Relaxed structures from a DFT study of these cases:
- H2 adsorbed on a full inhibitor layer of 3-hexyne (bound by hexyne + H* → C6H11*; 2.8 per nm²) on Cu2O(100) with 5.6 bridging OH per nm² (a model of copper's native oxide)
- the reaction C6H11O* + H2 → C6H12O + H* at a full inhibitor layer of 3-hexyne (bound by hexyne + H* → C6H11*; 2.8 per nm²) on Cu2O(100) with 5.6 bridging OH per nm² (a model of copper's native oxide)
- the reaction C6H11* + H2 → C6H12 + H* at a full inhibitor layer of 3-hexyne (bound by hexyne + H* → C6H11*; 2.8 per nm²) on Cu2O(100) with 5.6 bridging OH per nm² (a model of copper's native oxide)

They can include metastable forms and reference structures, such as a clean host or a free molecule. Learned potentials proposed many of the starting structures, and made any amorphous part.

A slab (C24Cu64H56O40), relaxed in r2SCAN+rVV10 with the first 56 atoms held:
184
Lattice="11.9648 0 0 0 11.9648 0 0 0 30" pbc="T T F"
H 2.984 0.804 6.008
H 8.967 0.816 6.012
H 5.975 3.802 6.002
H 11.955 3.81 6.005
H 2.991 6.791 6.003
H 8.97 6.787 6
H 5.982 9.79 6.003
H 11.963 9.783 6.015
O 5.976 2.989 6.521
O 11.957 2.994 6.521
O 2.989 5.976 6.522
O 8.971 5.975 6.521
O 5.98 8.975 6.521
O 11.962 8.967 6.53
O 2.984 11.954 6.526
O 8.966 11.963 6.525
Cu 1.565 0.014 7.71
Cu 4.402 0.014 7.711
Cu 7.549 0.019 7.712
Cu 10.384 0.017 7.71
Cu 1.411 3.013 7.706
Cu 4.558 3.011 7.706
Cu 7.394 3.013 7.707
Cu 10.54 3.014 7.707
Cu 1.57 6.001 7.707
Cu 4.406 5.999 7.709
Cu 7.552 5.999 7.706
Cu 10.388 6.001 7.708
Cu 1.416 8.988 7.714
Cu 4.563 8.997 7.707
Cu 7.397 8.995 7.708
Cu 10.542 8.988 7.713
O 5.975 0.001 8.656
O 2.984 2.989 8.651
O 8.967 2.991 8.653
O 5.98 5.982 8.652
O 11.962 5.983 8.652
O 2.992 8.972 8.655
O 8.968 8.971 8.656
O 11.957 11.963 8.655
Cu 2.983 1.487 9.713
Cu 5.978 1.505 9.71
Cu 8.969 1.488 9.714
Cu 11.959 1.503 9.708
Cu 2.985 4.491 9.708
Cu 5.98 4.481 9.716
Cu 8.97 4.493 9.71
Cu 11.96 4.482 9.714
Cu 2.989 7.469 9.715
Cu 5.978 7.486 9.708
Cu 8.969 7.469 9.718
Cu 11.961 7.485 9.71
Cu 2.986 10.476 9.71
Cu 5.977 10.463 9.717
Cu 8.969 10.476 9.71
Cu 11.958 10.46 9.715
O 2.958 -0.001 10.806
O 0.08 2.991 10.772
O 5.926 2.993 10.778
O 2.916 5.981 10.785
O 9.006 5.979 10.796
O 0.058 8.966 10.806
O 5.956 8.968 10.802
O 8.963 11.957 10.777
Cu 4.47 -0.001 11.843
Cu 10.524 2.945 11.785
Cu 7.463 2.971 11.781
Cu 4.408 5.998 11.842
Cu 7.478 5.96 11.828
Cu 7.489 8.92 11.842
Cu 7.443 11.948 11.801
Cu 10.452 11.887 11.84
Cu 4.476 2.937 11.902
Cu 1.542 2.996 11.878
Cu 1.471 5.961 11.916
Cu 10.482 5.963 11.899
Cu 10.554 8.893 11.92
Cu 4.476 9.041 11.917
Cu 1.465 11.955 11.876
Cu 1.503 9.057 11.959
O 8.998 2.917 12.784
O 5.937 5.977 12.842
O 5.971 0.032 12.889
O 9.002 8.823 12.916
O 11.926 11.861 12.922
O 3.004 2.956 12.991
O 11.96 5.945 13
O 3.001 9.171 13.031
Cu 9.011 4.528 13.675
Cu 8.891 1.357 13.756
Cu 11.663 1.484 13.837
Cu 6.197 1.63 13.788
Cu 6.013 4.404 13.785
Cu 6.039 7.525 13.82
Cu 6.105 10.368 13.771
Cu 8.875 10.418 13.819
Cu 11.763 4.332 13.877
Cu 3.051 4.571 13.86
Cu 8.783 7.303 13.93
Cu 2.97 7.537 13.869
Cu 0.094 7.557 13.904
Cu 11.942 10.318 13.915
Cu 2.323 1.607 14.033
Cu 3.569 10.493 14.238
O 8.626 11.896 14.903
H 4.29 0.767 14.973
O 11.468 2.902 15.027
O 6.141 3.021 15.003
O 8.838 5.811 15.028
O 2.995 6.045 14.983
O 6.143 8.949 14.987
O 0.166 8.943 15.159
O 1.801 0.468 15.406
H 6.993 8.944 15.448
H 6.975 3.175 15.483
C 4.102 11.84 15.591
H 9.241 11.897 15.645
H 0.197 2.826 15.695
H 0.659 6.25 15.898
H 9.391 3.581 16.026
H 10.85 6.208 16.049
H 6.184 11.558 15.963
C 2.745 11.744 15.98
H 2.006 3.825 16.116
H 6.57 6.577 16.127
H 10.838 10.88 16.123
H 4.517 4.241 16.164
C 8.28 5.331 16.179
C 3.515 6.106 16.25
H 3.418 8.179 16.279
C 11.506 8.941 16.373
C 5.25 11.546 16.538
C 8.633 4.105 16.613
C 11.784 6.383 16.586
H 8.647 8.008 16.639
C 3.823 4.763 16.837
C 10.825 10.02 16.798
H 1.621 10.134 16.773
C 7.338 6.271 16.853
C 3.692 7.292 16.853
C 2.584 3.889 17.046
H 5.176 10.537 16.953
C 2.301 10.904 17.145
H 5.409 1.63 17.215
C 11.818 7.758 17.244
H 2.87 2.873 17.326
H 11.875 5.604 17.348
C 8.047 7.506 17.407
H 8.223 10.817 17.408
C 5.349 0.628 17.648
H 7.832 2.418 17.638
H 0.863 7.919 17.644
H 3.163 10.4 17.585
H 6.814 5.753 17.656
H 0.674 0.226 17.758
H 9.306 0.208 17.754
H 1.932 4.301 17.819
H 4.342 4.888 17.79
H 7.327 8.224 17.807
C 8.214 3.419 17.875
H 11.144 7.777 18.101
C 10.187 10.221 18.14
C 8.997 11.177 18.091
H 8.73 7.222 18.211
C 4.233 7.528 18.229
H 4.889 8.406 18.197
C 1.57 11.746 18.191
H 6.237 0.469 18.265
H 4.474 0.595 18.302
H 10.219 2.751 18.371
H 7.39 3.946 18.363
H 4.866 6.694 18.543
H 2.202 0.587 18.57
H 9.857 9.265 18.552
C 9.384 3.268 18.852
H 10.918 10.618 18.857
H 2.529 8.614 19.042
H 1.273 11.123 19.037
H 8.548 11.3 19.078
H 9.746 4.246 19.175
C 3.156 7.757 19.294
H 2.504 6.884 19.374
H 9.095 2.695 19.736
H 3.602 7.944 20.274

A slab (C24Cu64H58O40), relaxed in r2SCAN+rVV10 with the first 56 atoms held:
186
Lattice="11.9648 0 0 0 11.9648 0 0 0 30" pbc="T T F"
H 2.984 0.804 6.008
H 8.967 0.816 6.012
H 5.975 3.802 6.002
H 11.955 3.81 6.005
H 2.991 6.791 6.003
H 8.97 6.787 6
H 5.982 9.79 6.003
H 11.963 9.783 6.015
O 5.976 2.989 6.521
O 11.957 2.994 6.521
O 2.989 5.976 6.522
O 8.971 5.975 6.521
O 5.98 8.975 6.521
O 11.962 8.967 6.53
O 2.984 11.954 6.526
O 8.966 11.963 6.525
Cu 1.565 0.014 7.71
Cu 4.402 0.014 7.711
Cu 7.549 0.019 7.712
Cu 10.384 0.017 7.71
Cu 1.411 3.013 7.706
Cu 4.558 3.011 7.706
Cu 7.394 3.013 7.707
Cu 10.54 3.014 7.707
Cu 1.57 6.001 7.707
Cu 4.406 5.999 7.709
Cu 7.552 5.999 7.706
Cu 10.388 6.001 7.708
Cu 1.416 8.988 7.714
Cu 4.563 8.997 7.707
Cu 7.397 8.995 7.708
Cu 10.542 8.988 7.713
O 5.975 0.001 8.656
O 2.984 2.989 8.651
O 8.967 2.991 8.653
O 5.98 5.982 8.652
O 11.962 5.983 8.652
O 2.992 8.972 8.655
O 8.968 8.971 8.656
O 11.957 11.963 8.655
Cu 2.983 1.487 9.713
Cu 5.978 1.505 9.71
Cu 8.969 1.488 9.714
Cu 11.959 1.503 9.708
Cu 2.985 4.491 9.708
Cu 5.98 4.481 9.716
Cu 8.97 4.493 9.71
Cu 11.96 4.482 9.714
Cu 2.989 7.469 9.715
Cu 5.978 7.486 9.708
Cu 8.969 7.469 9.718
Cu 11.961 7.485 9.71
Cu 2.986 10.476 9.71
Cu 5.977 10.463 9.717
Cu 8.969 10.476 9.71
Cu 11.958 10.46 9.715
O 0.078 2.991 10.773
O 5.917 2.993 10.78
O 2.919 5.98 10.784
O 9.005 5.979 10.797
O 0.063 8.967 10.806
O 5.952 8.968 10.801
O 2.956 11.963 10.805
O 8.973 11.958 10.775
Cu 4.471 0.009 11.837
Cu 7.457 2.983 11.779
Cu 10.518 2.957 11.781
Cu 4.409 5.992 11.843
Cu 7.478 5.959 11.829
Cu 7.489 8.921 11.835
Cu 10.459 11.889 11.84
Cu 7.45 11.961 11.793
Cu 4.468 2.931 11.908
Cu 1.536 2.987 11.887
Cu 1.474 5.964 11.915
Cu 10.481 5.968 11.901
Cu 10.557 8.894 11.918
Cu 4.473 9.043 11.916
Cu 1.466 11.956 11.879
Cu 1.506 9.058 11.963
O 8.993 2.938 12.784
O 5.937 5.973 12.843
O 5.976 0.058 12.876
O 9.002 8.822 12.908
O 11.929 11.865 12.928
O 2.996 2.934 13.002
O 11.962 5.958 12.996
O 3.003 9.17 13.037
Cu 8.897 1.372 13.749
Cu 9.008 4.53 13.705
Cu 6.112 10.391 13.749
Cu 11.658 1.492 13.832
Cu 6.208 1.646 13.789
Cu 6.024 4.405 13.793
Cu 6.038 7.533 13.802
Cu 8.883 10.421 13.806
Cu 11.753 4.347 13.871
Cu 3.046 4.555 13.858
Cu 8.794 7.302 13.926
Cu 2.978 7.533 13.871
Cu 0.091 7.563 13.91
Cu 11.947 10.322 13.922
Cu 2.313 1.583 14.045
Cu 3.589 10.501 14.226
O 8.646 11.903 14.887
H 4.29 0.786 14.969
O 11.436 2.916 15.009
O 6.153 3.027 15.016
O 8.847 5.824 15.046
O 3.002 6.034 14.976
O 6.139 8.968 14.957
O 0.166 8.946 15.166
O 1.809 0.418 15.405
H 6.982 8.962 15.428
H 6.984 3.176 15.501
C 4.126 11.849 15.58
H 9.266 11.901 15.624
H 0.146 2.843 15.697
H 0.664 6.261 15.907
H 6.216 11.592 15.935
H 10.853 6.208 16.044
C 2.773 11.708 15.966
H 1.957 3.839 16.126
H 6.543 6.638 16.074
H 10.852 10.891 16.127
H 9.334 3.607 16.173
H 4.482 4.205 16.151
C 8.251 5.387 16.191
C 3.511 6.085 16.248
H 3.428 8.157 16.287
C 11.503 8.948 16.379
C 5.286 11.572 16.517
C 11.782 6.387 16.589
H 8.612 8.083 16.571
C 8.563 4.176 16.695
H 1.691 10.057 16.732
C 3.802 4.735 16.83
C 7.3 6.351 16.817
C 10.829 10.032 16.802
C 3.69 7.266 16.86
H 5.227 10.565 16.939
C 2.548 3.884 17.047
C 2.357 10.834 17.117
H 5.428 1.662 17.176
H 2.817 2.86 17.317
C 8.004 7.599 17.346
C 11.803 7.761 17.25
H 11.871 5.608 17.35
H 8.214 10.783 17.379
H 3.233 10.339 17.538
C 5.381 0.663 17.618
H 6.766 5.857 17.63
H 9.26 0.2 17.729
H 11.179 2.599 17.717
H 0.841 7.922 17.668
H 7.282 8.326 17.723
H 0.709 0.103 17.765
H 1.915 4.303 17.831
H 4.33 4.85 17.779
H 8.136 2.516 17.947
C 8.012 3.603 17.972
H 6.932 3.772 18.039
H 11.755 2.304 18.085
H 11.116 7.775 18.097
C 10.183 10.237 18.138
C 8.971 11.164 18.07
H 6.274 0.52 18.231
H 8.683 7.338 18.16
C 4.215 7.49 18.243
H 4.889 8.355 18.223
C 1.615 11.635 18.186
H 4.51 0.626 18.277
H 2.233 0.48 18.581
H 4.827 6.643 18.565
H 9.874 9.28 18.563
H 10.901 10.663 18.851
H 2.524 8.609 19.038
H 1.334 10.987 19.018
H 8.507 11.282 19.051
H 9.764 3.995 19.2
C 8.685 4.154 19.233
H 8.515 5.229 19.321
C 3.13 7.738 19.295
H 2.46 6.878 19.364
H 8.296 3.674 20.134
H 3.568 7.912 20.281

A slab (C24Cu64H58O40), relaxed in r2SCAN+rVV10 with the first 56 atoms held:
186
Lattice="11.9648 0 0 0 11.9648 0 0 0 30" pbc="T T F"
H 2.984 0.804 6.008
H 8.967 0.816 6.012
H 5.975 3.802 6.002
H 11.955 3.81 6.005
H 2.991 6.791 6.003
H 8.97 6.787 6
H 5.982 9.79 6.003
H 11.963 9.783 6.015
O 5.976 2.989 6.521
O 11.957 2.994 6.521
O 2.989 5.976 6.522
O 8.971 5.975 6.521
O 5.98 8.975 6.521
O 11.962 8.967 6.53
O 2.984 11.954 6.526
O 8.966 11.963 6.525
Cu 1.565 0.014 7.71
Cu 4.402 0.014 7.711
Cu 7.549 0.019 7.712
Cu 10.384 0.017 7.71
Cu 1.411 3.013 7.706
Cu 4.558 3.011 7.706
Cu 7.394 3.013 7.707
Cu 10.54 3.014 7.707
Cu 1.57 6.001 7.707
Cu 4.406 5.999 7.709
Cu 7.552 5.999 7.706
Cu 10.388 6.001 7.708
Cu 1.416 8.988 7.714
Cu 4.563 8.997 7.707
Cu 7.397 8.995 7.708
Cu 10.542 8.988 7.713
O 5.975 0.001 8.656
O 2.984 2.989 8.651
O 8.967 2.991 8.653
O 5.98 5.982 8.652
O 11.962 5.983 8.652
O 2.992 8.972 8.655
O 8.968 8.971 8.656
O 11.957 11.963 8.655
Cu 2.983 1.487 9.713
Cu 5.978 1.505 9.71
Cu 8.969 1.488 9.714
Cu 11.959 1.503 9.708
Cu 2.985 4.491 9.708
Cu 5.98 4.481 9.716
Cu 8.97 4.493 9.71
Cu 11.96 4.482 9.714
Cu 2.989 7.469 9.715
Cu 5.978 7.486 9.708
Cu 8.969 7.469 9.718
Cu 11.961 7.485 9.71
Cu 2.986 10.476 9.71
Cu 5.977 10.463 9.717
Cu 8.969 10.476 9.71
Cu 11.958 10.46 9.715
O 2.942 -0.001 10.806
O 0.055 2.99 10.776
O 5.931 2.993 10.781
O 2.932 5.982 10.784
O 9.002 5.979 10.795
O 0.057 8.965 10.804
O 5.954 8.969 10.799
O 8.992 11.957 10.779
Cu 4.462 0.024 11.828
Cu 7.468 0.009 11.797
Cu 10.505 2.933 11.802
Cu 7.463 2.969 11.795
Cu 4.425 5.987 11.84
Cu 7.481 5.952 11.83
Cu 7.492 8.942 11.832
Cu 4.475 2.95 11.901
Cu 1.524 3.005 11.874
Cu 1.48 5.935 11.902
Cu 10.478 5.942 11.894
Cu 10.553 8.903 11.918
Cu 1.505 9.054 11.949
Cu 4.468 9.052 11.903
Cu 10.469 11.885 11.861
Cu 1.464 11.956 11.897
O 8.987 2.904 12.818
O 5.946 5.953 12.85
O 5.976 0.09 12.855
O 9.001 8.868 12.91
O 2.993 2.982 12.979
O -0.001 5.887 12.976
O 2.999 9.181 13.022
O 11.935 11.849 12.957
Cu 8.99 4.509 13.718
Cu 6.086 10.429 13.728
Cu 8.893 1.349 13.804
Cu 6.194 1.65 13.811
Cu 6.017 4.387 13.807
Cu 6.021 7.543 13.764
Cu 8.885 10.447 13.846
Cu 11.647 1.47 13.867
Cu 11.733 4.289 13.874
Cu 3.087 4.58 13.875
Cu 8.793 7.334 13.904
Cu 0.121 7.506 13.859
Cu 3.002 7.547 13.864
Cu 0.004 10.288 13.924
Cu 2.322 1.649 14.044
Cu 3.546 10.52 14.221
O 6.1 8.991 14.907
H 4.292 0.778 15.005
O 6.143 3.018 15.048
O 8.823 5.848 15.013
O 3.053 6.062 14.987
O 8.657 11.897 14.975
O 11.412 2.887 15.051
O 0.223 8.877 15.122
O 1.792 0.525 15.423
H 6.93 8.99 15.401
H 6.98 3.174 15.52
C 4.078 11.839 15.598
H 0.133 2.82 15.728
H 9.309 11.904 15.684
H 0.654 6.109 15.785
H 10.853 6.118 16.029
H 6.534 6.768 15.966
H 6.151 11.526 15.999
C 2.718 11.774 15.986
H 2.069 3.827 16.177
H 4.578 4.291 16.186
C 8.197 5.464 16.16
H 10.867 10.755 16.172
H 9.238 3.651 16.269
C 3.549 6.141 16.262
H 3.393 8.211 16.285
C 11.589 8.826 16.349
C 11.819 6.259 16.517
H 8.622 8.144 16.582
C 5.204 11.485 16.551
C 8.475 4.279 16.734
C 7.246 6.454 16.742
C 10.901 9.878 16.822
H 1.588 10.161 16.776
C 3.883 4.81 16.86
C 3.684 7.333 16.865
H 5.116 10.452 16.899
C 2.661 3.922 17.095
C 2.259 10.938 17.149
C 11.931 7.627 17.182
H 11.928 5.473 17.267
C 7.968 7.666 17.321
H 5.398 1.515 17.37
H 2.964 2.916 17.395
H 8.002 1.697 17.5
H 6.657 5.97 17.52
H 1.003 7.759 17.515
H 8.386 10.797 17.523
H 3.115 10.442 17.607
H 0.584 0.208 17.74
C 5.283 0.488 17.73
H 7.258 8.411 17.689
H 4.408 4.955 17.806
H 9.583 0.069 17.911
H 11.424 3.059 17.881
H 6.751 3.829 17.941
H 2.015 4.341 17.868
C 7.846 3.789 18.013
H 11.313 7.652 18.081
H 0.052 2.75 18.209
H 8.602 7.36 18.156
C 4.198 7.586 18.248
H 4.84 8.475 18.225
C 10.305 10.019 18.19
C 9.193 11.059 18.213
C 1.506 11.787 18.174
H 4.379 0.444 18.341
C 8.268 2.364 18.325
H 6.135 0.257 18.373
H 2.105 0.672 18.508
H 9.347 2.303 18.467
H 9.916 9.062 18.543
H 4.84 6.765 18.579
H 8.112 4.441 18.854
H 11.072 10.314 18.918
H 2.46 8.643 19.034
H 1.251 11.187 19.049
H 7.786 1.986 19.228
H 8.765 11.179 19.21
C 3.104 7.802 19.299
H 2.471 6.916 19.382
H 3.537 8.007 20.282

A slab (C24Cu64H56O40), relaxed in r2SCAN+rVV10 with the first 56 atoms held:
184
Lattice="11.9648 0 0 0 11.9648 0 0 0 30" pbc="T T F"
H 2.984 0.804 6.008
H 8.967 0.816 6.012
H 5.975 3.802 6.002
H 11.955 3.81 6.005
H 2.991 6.791 6.003
H 8.97 6.787 6
H 5.982 9.79 6.003
H 11.963 9.783 6.015
O 5.976 2.989 6.521
O 11.957 2.994 6.521
O 2.989 5.976 6.522
O 8.971 5.975 6.521
O 5.98 8.975 6.521
O 11.962 8.967 6.53
O 2.984 11.954 6.526
O 8.966 11.963 6.525
Cu 1.565 0.014 7.71
Cu 4.402 0.014 7.711
Cu 7.549 0.019 7.712
Cu 10.384 0.017 7.71
Cu 1.411 3.013 7.706
Cu 4.558 3.011 7.706
Cu 7.394 3.013 7.707
Cu 10.54 3.014 7.707
Cu 1.57 6.001 7.707
Cu 4.406 5.999 7.709
Cu 7.552 5.999 7.706
Cu 10.388 6.001 7.708
Cu 1.416 8.988 7.714
Cu 4.563 8.997 7.707
Cu 7.397 8.995 7.708
Cu 10.542 8.988 7.713
O 5.975 0.001 8.656
O 2.984 2.989 8.651
O 8.967 2.991 8.653
O 5.98 5.982 8.652
O 11.962 5.983 8.652
O 2.992 8.972 8.655
O 8.968 8.971 8.656
O 11.957 11.963 8.655
Cu 2.983 1.487 9.713
Cu 5.978 1.505 9.71
Cu 8.969 1.488 9.714
Cu 11.959 1.503 9.708
Cu 2.985 4.491 9.708
Cu 5.98 4.481 9.716
Cu 8.97 4.493 9.71
Cu 11.96 4.482 9.714
Cu 2.989 7.469 9.715
Cu 5.978 7.486 9.708
Cu 8.969 7.469 9.718
Cu 11.961 7.485 9.71
Cu 2.986 10.476 9.71
Cu 5.977 10.463 9.717
Cu 8.969 10.476 9.71
Cu 11.958 10.46 9.715
O 0.073 2.99 10.774
O 5.92 2.993 10.779
O 2.925 5.982 10.782
O 9.021 5.98 10.796
O 0.044 8.965 10.808
O 5.963 8.968 10.802
O 2.951 11.963 10.805
O 8.961 11.957 10.775
Cu 4.463 0.008 11.841
Cu 10.518 2.942 11.789
Cu 7.455 2.98 11.785
Cu 4.42 5.999 11.834
Cu 7.494 5.959 11.827
Cu 7.495 8.924 11.847
Cu 10.445 11.901 11.843
Cu 7.443 11.959 11.8
Cu 1.458 0 11.874
Cu 4.468 2.942 11.903
Cu 1.537 2.996 11.88
Cu 1.487 5.932 11.917
Cu 10.495 5.943 11.904
Cu 10.534 8.892 11.915
Cu 4.475 9.046 11.906
Cu 1.501 9.065 11.94
O 8.99 2.929 12.788
O 5.948 5.973 12.833
O 5.968 0.056 12.88
O 8.999 8.836 12.935
O 11.92 11.883 12.922
O 2.997 2.972 12.996
O 0.013 5.878 13
O 2.994 9.178 13.014
Cu 9.019 4.537 13.684
Cu 8.869 1.375 13.767
Cu 6.172 1.648 13.793
Cu 5.98 4.403 13.785
Cu 6.039 7.534 13.794
Cu 6.101 10.392 13.755
Cu 8.869 10.441 13.831
Cu 11.65 1.488 13.86
Cu 11.761 4.292 13.915
Cu 3.079 4.584 13.869
Cu 8.794 7.305 13.942
Cu 0.111 7.467 13.915
Cu 2.998 7.555 13.872
Cu 11.894 10.323 13.884
Cu 2.318 1.625 14.042
Cu 3.567 10.501 14.219
O 8.603 11.919 14.921
H 4.289 0.771 14.987
O 6.091 3.03 15.017
O 8.866 5.816 15.043
O 3.042 6.066 14.985
O 6.132 8.964 14.955
O 11.448 2.88 15.078
O 0.135 8.913 15.075
O 1.796 0.467 15.396
H 6.974 8.954 15.427
H 6.928 3.188 15.491
C 4.095 11.834 15.589
H 0.182 2.791 15.739
H 9.208 11.947 15.67
H 11.457 6.063 15.922
H 6.497 6.494 15.96
H 6.175 11.552 15.979
C 2.735 11.73 15.962
H 9.398 3.59 16.063
H 1.83 4.017 16.15
C 8.237 5.313 16.147
H 10.608 10.689 16.078
H 4.396 4.181 16.198
C 3.531 6.11 16.264
H 3.562 8.185 16.281
C 11.564 8.877 16.333
C 5.234 11.526 16.542
C 8.589 4.092 16.598
C 7.211 6.215 16.749
H 8.492 7.981 16.664
H 1.633 10.081 16.705
C 10.775 9.867 16.776
C 3.737 4.754 16.864
C 3.754 7.286 16.869
H 5.158 10.51 16.938
C 11.38 6.399 16.962
H 1.173 7.64 16.972
C 2.43 3.981 17.066
C 2.283 10.862 17.105
H 10.321 6.443 17.207
C 0.102 7.744 17.179
H 5.367 1.599 17.259
H 2.629 2.933 17.3
C 7.807 7.482 17.36
H 8.194 10.555 17.446
H 6.637 5.673 17.501
H 7.816 2.365 17.573
H 11.84 5.631 17.588
H 7.017 8.184 17.633
H 3.146 10.371 17.558
H 0.598 0.113 17.706
C 5.313 0.588 17.672
C 8.102 3.394 17.829
H 4.257 4.846 17.819
H 1.835 4.416 17.871
H 9.224 11.925 17.879
C 10.177 9.99 18.146
C 1.506 11.666 18.147
H 7.201 3.866 18.229
H 0.01 8.03 18.23
C 8.951 10.9 18.155
H 6.197 0.426 18.294
H 4.432 0.535 18.317
H 8.377 7.248 18.261
C 4.203 7.494 18.284
H 4.847 8.38 18.321
H 2.101 0.528 18.54
H 10.09 2.869 18.524
H 9.897 9.005 18.527
H 4.823 6.66 18.624
C 9.183 3.336 18.914
H 10.912 10.39 18.857
H 2.429 8.542 18.991
H 1.224 11.024 18.983
H 8.494 10.945 19.145
H 9.45 4.341 19.249
H 2.405 6.807 19.291
C 3.05 7.69 19.275
H 8.848 2.761 19.78
H 3.424 7.864 20.287

A slab (C18Cu64H46O39), relaxed in r2SCAN+rVV10 with the first 56 atoms held:
167
Lattice="11.9648 0 0 0 11.9648 0 0 0 30" pbc="T T F"
H 2.984 0.804 6.008
H 8.967 0.816 6.012
H 5.975 3.802 6.002
H 11.955 3.81 6.005
H 2.991 6.791 6.003
H 8.97 6.787 6
H 5.982 9.79 6.003
H 11.963 9.783 6.015
O 5.976 2.989 6.521
O 11.957 2.994 6.521
O 2.989 5.976 6.522
O 8.971 5.975 6.521
O 5.98 8.975 6.521
O 11.962 8.967 6.53
O 2.984 11.954 6.526
O 8.966 11.963 6.525
Cu 1.565 0.014 7.71
Cu 4.402 0.014 7.711
Cu 7.549 0.019 7.712
Cu 10.384 0.017 7.71
Cu 1.411 3.013 7.706
Cu 4.558 3.011 7.706
Cu 7.394 3.013 7.707
Cu 10.54 3.014 7.707
Cu 1.57 6.001 7.707
Cu 4.406 5.999 7.709
Cu 7.552 5.999 7.706
Cu 10.388 6.001 7.708
Cu 1.416 8.988 7.714
Cu 4.563 8.997 7.707
Cu 7.397 8.995 7.708
Cu 10.542 8.988 7.713
O 5.975 0.001 8.656
O 2.984 2.989 8.651
O 8.967 2.991 8.653
O 5.98 5.982 8.652
O 11.962 5.983 8.652
O 2.992 8.972 8.655
O 8.968 8.971 8.656
O 11.957 11.963 8.655
Cu 2.983 1.487 9.713
Cu 5.978 1.505 9.71
Cu 8.969 1.488 9.714
Cu 11.959 1.503 9.708
Cu 2.985 4.491 9.708
Cu 5.98 4.481 9.716
Cu 8.97 4.493 9.71
Cu 11.96 4.482 9.714
Cu 2.989 7.469 9.715
Cu 5.978 7.486 9.708
Cu 8.969 7.469 9.718
Cu 11.961 7.485 9.71
Cu 2.986 10.476 9.71
Cu 5.977 10.463 9.717
Cu 8.969 10.476 9.71
Cu 11.958 10.46 9.715
O 0.108 2.989 10.78
O 5.885 2.991 10.785
O 2.922 5.982 10.768
O 9.004 5.98 10.781
O 0.084 8.968 10.813
O 5.944 8.97 10.806
O 2.96 11.963 10.806
O 8.958 11.957 10.777
Cu 4.469 0.009 11.845
Cu 7.44 0.001 11.804
Cu 10.538 2.938 11.78
Cu 7.434 2.974 11.778
Cu 7.493 5.945 11.822
Cu 4.445 6 11.788
Cu 7.49 8.928 11.835
Cu 10.45 11.904 11.836
Cu 1.468 -0.001 11.874
Cu 4.446 3 11.938
Cu 1.564 3.05 11.909
Cu 1.441 5.944 11.858
Cu 10.468 5.943 11.884
Cu 10.557 8.901 11.903
Cu 4.467 8.988 11.939
Cu 1.54 9.009 11.966
O 8.99 2.927 12.756
O 5.954 5.945 12.82
O 5.968 0.062 12.892
O 9.009 8.839 12.909
O 11.927 11.89 12.916
O 11.943 5.878 12.968
O 3.001 3.12 13.069
O 3.01 9.013 13.09
Cu 8.885 1.38 13.749
Cu 9.024 4.526 13.673
Cu 3.007 4.866 13.744
Cu 2.975 7.246 13.72
Cu 6.099 10.382 13.742
Cu 6.166 1.656 13.809
Cu 5.998 4.399 13.807
Cu 6.069 7.509 13.77
Cu 8.89 10.443 13.811
Cu 11.691 1.498 13.859
Cu 11.777 4.297 13.901
Cu 8.822 7.301 13.916
Cu 0.139 7.467 13.874
Cu 11.942 10.325 13.869
Cu 2.385 1.689 14.031
Cu 3.56 10.382 14.248
H 3.007 6.06 14.757
H 4.339 0.666 14.921
O 6.148 8.938 14.929
O 8.654 11.922 14.911
O 6.091 3.035 15.04
O 8.915 5.817 15.03
O 0.222 8.904 15.04
O 11.538 2.891 15.086
O 1.848 0.491 15.336
H 6.989 8.939 15.405
H 6.93 3.176 15.512
H 9.287 -0.001 15.637
C 4.114 11.762 15.558
H 0.318 2.815 15.696
H 11.563 6.053 15.918
H 6.539 6.468 15.902
C 2.751 11.734 15.931
H 10.529 10.524 16.044
H 6.181 11.436 15.977
H 9.497 3.623 16.079
C 8.284 5.308 16.135
C 11.676 8.832 16.306
C 5.236 11.454 16.533
C 8.67 4.105 16.604
C 7.223 6.185 16.716
H 8.472 7.972 16.692
H 1.587 10.161 16.74
C 10.812 9.751 16.758
H 1.355 7.636 16.851
C 11.573 6.373 16.966
H 5.129 10.454 16.96
C 0.3 7.725 17.133
C 2.252 10.944 17.109
H 5.423 1.545 17.186
H 10.534 6.413 17.294
H 6.629 5.624 17.438
C 7.786 7.447 17.366
H 0.122 5.601 17.542
H 8.273 10.488 17.502
H 0.563 0.237 17.602
C 5.341 0.549 17.629
H 7.851 2.392 17.573
H 6.983 8.131 17.649
H 3.089 10.455 17.609
C 8.196 3.401 17.836
H 9.351 11.818 17.935
C 10.253 9.855 18.146
C 1.471 11.83 18.079
H 0.271 8.02 18.186
C 9.054 10.798 18.202
H 6.221 0.38 18.257
H 4.46 0.541 18.276
H 7.336 3.907 18.282
H 8.351 7.197 18.267
H 2.063 0.726 18.399
H 10.181 2.762 18.437
H 9.958 8.869 18.516
H 11.018 10.22 18.844
C 9.316 3.268 18.873
H 1.188 11.264 18.967
H 9.648 4.251 19.212
H 8.619 10.838 19.201
H 8.988 2.693 19.741

A molecule (C6H12O), relaxed in r2SCAN+rVV10:
19
C6H12O
O 0.032 -1.259 -1.369
H 0.366 1.115 0.949
C -1.256 2.811 -0.26
C -1.043 1.386 -0.756
C -0.018 0.643 0.052
C 0.452 -0.567 -0.264
C 1.462 -1.343 0.511
C 0.898 -2.648 1.076
H -1.593 2.81 0.778
H -2.003 3.336 -0.857
H -0.325 3.379 -0.306
H -0.742 1.423 -1.813
H -2.006 0.857 -0.737
H 2.306 -1.57 -0.149
H 1.839 -0.71 1.315
H 0.072 -2.446 1.76
H 1.667 -3.196 1.621
H 0.526 -3.286 0.276
H -0.634 -0.735 -1.827
